Relaxed structures: Fm-3m Au(111) on F-43m CdSe(111)A

9 cells of Au(111) on 4 of CdSe(111)A, with [1-10] along [10-1]; the film is strained by −0.9% and −0.9% in the plane and +1.3% along its normal. The learned potential PET-MAD placed the film on the substrate, for up to three pairs of terminations. DFT then relaxed up to 6 Å on each side of the interface, with the rest of the substrate held and the rest of the film rigid, and the same atoms of each slab alone.

The interface (Au45Cd28Se28), relaxed in r2SCAN+rVV10:
101
Lattice="8.6421 0 0 -4.3211 7.4843 0 0 0 48" pbc="T T F"
Se 4.333 2.441 6.622
Se -2.095 6.274 6.627
Se 2.122 6.269 6.626
Cd 4.337 0.007 7.695
Cd 2.609 3.998 7.721
Cd 6.061 3.998 7.714
Cd 4.332 6.992 7.714
Se 0.007 0.017 10.305
Se -2.147 3.741 10.307
Se 2.156 3.742 10.309
Se 4.327 0.004 10.351
Cd 2.181 1.246 11.198
Cd 6.475 1.244 11.197
Cd 0.003 5.009 11.198
Cd 4.327 4.996 11.212
Se 2.161 1.247 13.847
Se 6.482 1.247 13.847
Se 0 4.989 13.847
Se 4.321 4.989 13.847
Cd 0 2.495 14.729
Cd 4.321 2.495 14.729
Cd -2.16 6.237 14.729
Cd 2.16 6.237 14.729
Se 0 2.495 17.375
Se 4.321 2.495 17.375
Se -2.16 6.237 17.375
Se 2.16 6.237 17.375
Cd 0 0 18.257
Cd 4.321 0 18.257
Cd -2.16 3.742 18.257
Cd 2.161 3.742 18.257
Se 0 0 20.903
Se 4.321 0 20.903
Se -2.16 3.742 20.903
Se 2.161 3.742 20.903
Cd 2.161 1.247 21.785
Cd 6.482 1.247 21.785
Cd 0 4.989 21.785
Cd 4.321 4.989 21.785
Se 2.161 1.247 24.431
Se 6.482 1.247 24.431
Se 0 4.989 24.431
Se 4.321 4.989 24.431
Cd -0.002 2.491 25.247
Cd 4.327 2.485 25.314
Cd 2.158 6.244 25.323
Cd -2.152 6.24 25.355
Se 4.334 2.365 27.942
Se -0.032 2.493 27.91
Se 2.051 6.36 27.949
Se -2.171 6.26 27.998
Cd 2.117 3.753 28.652
Cd -0.029 0.101 29.034
Cd -2.119 3.698 28.966
Cd -0.091 7.45 29.19
Se 4.187 4.899 30.107
Au 1.249 1.526 31.495
Au 7.008 1.533 31.451
Au -0.196 4.041 31.484
Au 4.12 1.519 31.636
Au 1.223 6.542 31.626
Au -1.603 6.559 31.631
Au 2.513 3.934 31.709
Au 5.742 3.929 31.798
Au 4.114 6.719 31.826
Au 1.17 3.235 34.045
Au 4.054 3.235 34.048
Au -0.267 0.768 34.09
Au 2.601 0.755 34.058
Au 5.506 0.755 34.061
Au -1.673 3.219 34.103
Au -3.129 5.732 34.065
Au -0.267 5.724 34.064
Au 2.595 5.737 34.071
Au -0.329 2.444 36.445
Au 2.552 2.444 36.445
Au 5.433 2.444 36.445
Au -1.769 4.939 36.445
Au 1.112 4.939 36.445
Au 3.992 4.939 36.445
Au -3.209 7.434 36.445
Au -0.329 7.434 36.445
Au 2.552 7.434 36.445
Au 1.112 1.608 38.852
Au 3.992 1.608 38.852
Au 6.873 1.608 38.852
Au -0.328 4.103 38.852
Au 2.552 4.103 38.852
Au 5.433 4.103 38.852
Au -1.769 6.598 38.852
Au 1.112 6.598 38.852
Au 3.993 6.598 38.852
Au -0.327 0.778 41.318
Au 2.554 0.778 41.318
Au 5.434 0.778 41.318
Au -1.768 3.273 41.318
Au 1.113 3.273 41.318
Au 3.994 3.273 41.318
Au -3.208 5.767 41.318
Au -0.327 5.767 41.318
Au 2.554 5.767 41.318

The strained slab of Fm-3m Au(111) alone (Au45), relaxed in r2SCAN+rVV10:
45
Lattice="8.6421 0 0 -4.3211 7.4843 0 0 0 23.04" pbc="T T F"
Au 1.246 1.531 6.716
Au 4.127 1.531 6.716
Au 7.007 1.531 6.716
Au -0.195 4.026 6.716
Au 2.686 4.026 6.716
Au 5.567 4.026 6.716
Au -1.635 6.521 6.716
Au 1.246 6.52 6.716
Au 4.127 6.521 6.716
Au -0.212 0.704 9.136
Au 2.669 0.704 9.136
Au 5.55 0.704 9.136
Au -1.652 3.199 9.136
Au 1.229 3.199 9.136
Au 4.11 3.199 9.136
Au -3.092 5.694 9.136
Au -0.211 5.694 9.136
Au 2.669 5.694 9.136
Au -0.255 2.387 11.523
Au 2.626 2.387 11.523
Au 5.506 2.387 11.523
Au -1.695 4.882 11.523
Au 1.185 4.882 11.523
Au 4.066 4.882 11.523
Au -3.136 7.377 11.523
Au -0.255 7.377 11.523
Au 2.626 7.377 11.523
Au 1.185 1.551 13.929
Au 4.066 1.551 13.929
Au 6.947 1.551 13.929
Au -0.255 4.046 13.929
Au 2.626 4.046 13.929
Au 5.507 4.046 13.929
Au -1.695 6.541 13.929
Au 1.185 6.541 13.929
Au 4.066 6.541 13.929
Au -0.254 0.721 16.395
Au 2.627 0.721 16.395
Au 5.508 0.721 16.395
Au -1.694 3.216 16.395
Au 1.187 3.216 16.395
Au 4.068 3.216 16.395
Au -3.134 5.711 16.395
Au -0.253 5.711 16.395
Au 2.627 5.711 16.395

The interface (Au45Cd28Se28), relaxed in r2SCAN+rVV10:
101
Lattice="8.6421 0 0 -4.3211 7.4843 0 0 0 48" pbc="T T F"
Cd 6.511 1.247 6.58
Se -2.155 6.237 7.394
Se -0.073 2.449 7.624
Se 4.424 2.436 7.606
Se 2.168 6.333 7.602
Cd 2.186 3.739 8.292
Cd -2.152 3.947 8.589
Cd -4.139 7.378 8.59
Cd -0.166 7.38 8.583
Se 2.161 3.742 11.008
Se -2.16 3.747 11.209
Se -4.318 7.482 11.209
Se -0.004 7.481 11.205
Cd 2.161 1.247 12.024
Cd 6.482 1.247 12.024
Cd 0 4.989 12.024
Cd 4.321 4.989 12.024
Se 2.161 1.247 14.67
Se 6.482 1.247 14.67
Se 0 4.989 14.67
Se 4.321 4.989 14.67
Cd 0 2.495 15.552
Cd 4.321 2.495 15.552
Cd -2.16 6.237 15.552
Cd 2.16 6.237 15.552
Se 0 2.495 18.199
Se 4.321 2.495 18.199
Se -2.16 6.237 18.199
Se 2.16 6.237 18.199
Cd 0 0 19.081
Cd 4.321 0 19.081
Cd -2.16 3.742 19.081
Cd 2.161 3.742 19.081
Se 0 0 21.727
Se 4.321 0 21.727
Se -2.16 3.742 21.727
Se 2.161 3.742 21.727
Cd 2.161 1.247 22.609
Cd 6.482 1.247 22.609
Cd 0 4.989 22.609
Cd 4.321 4.989 22.609
Se 2.134 1.243 25.24
Se 6.476 1.24 25.242
Se 4.303 4.999 25.24
Se -0.013 4.986 25.267
Cd 4.307 2.492 26.04
Cd -2.175 6.234 26.142
Cd -0.015 2.488 26.16
Cd 2.149 6.237 26.158
Se 4.291 2.493 28.713
Se -0.034 2.241 28.791
Se -2.449 6.388 28.763
Se 2.354 6.373 28.789
Cd -2.047 3.848 29.242
Cd 1.993 3.826 29.246
Cd -0.047 7.301 29.249
Au 4.266 2.533 31.687
Au -0.047 5.023 31.749
Au 2.816 0.041 31.759
Au 5.718 0.042 31.769
Au 8.587 0.037 31.754
Au 1.385 2.519 31.784
Au 7.15 2.521 31.77
Au 2.837 5.034 31.778
Au 5.7 5.036 31.754
Au 1.432 0.84 34.178
Au 7.191 0.846 34.174
Au 4.308 0.855 34.166
Au -0.011 3.341 34.196
Au 2.88 3.336 34.166
Au 5.742 3.339 34.164
Au -1.445 5.832 34.191
Au 1.43 5.835 34.196
Au 4.317 5.836 34.175
Au 0.064 1.637 36.564
Au 2.944 1.637 36.564
Au 5.825 1.637 36.564
Au -1.377 4.131 36.564
Au 1.504 4.131 36.564
Au 4.385 4.131 36.564
Au -2.817 6.626 36.564
Au 0.064 6.626 36.564
Au 2.944 6.626 36.564
Au -1.373 2.466 38.971
Au 1.508 2.466 38.971
Au 4.389 2.466 38.971
Au -2.813 4.961 38.971
Au 0.068 4.961 38.971
Au 2.948 4.961 38.971
Au -4.253 7.456 38.971
Au -1.373 7.456 38.971
Au 1.508 7.456 38.971
Au 1.507 0.805 41.437
Au 4.388 0.805 41.437
Au 7.269 0.805 41.437
Au 0.067 3.3 41.437
Au 2.948 3.3 41.437
Au 5.829 3.3 41.437
Au -1.373 5.794 41.437
Au 1.507 5.794 41.437
Au 4.388 5.794 41.437
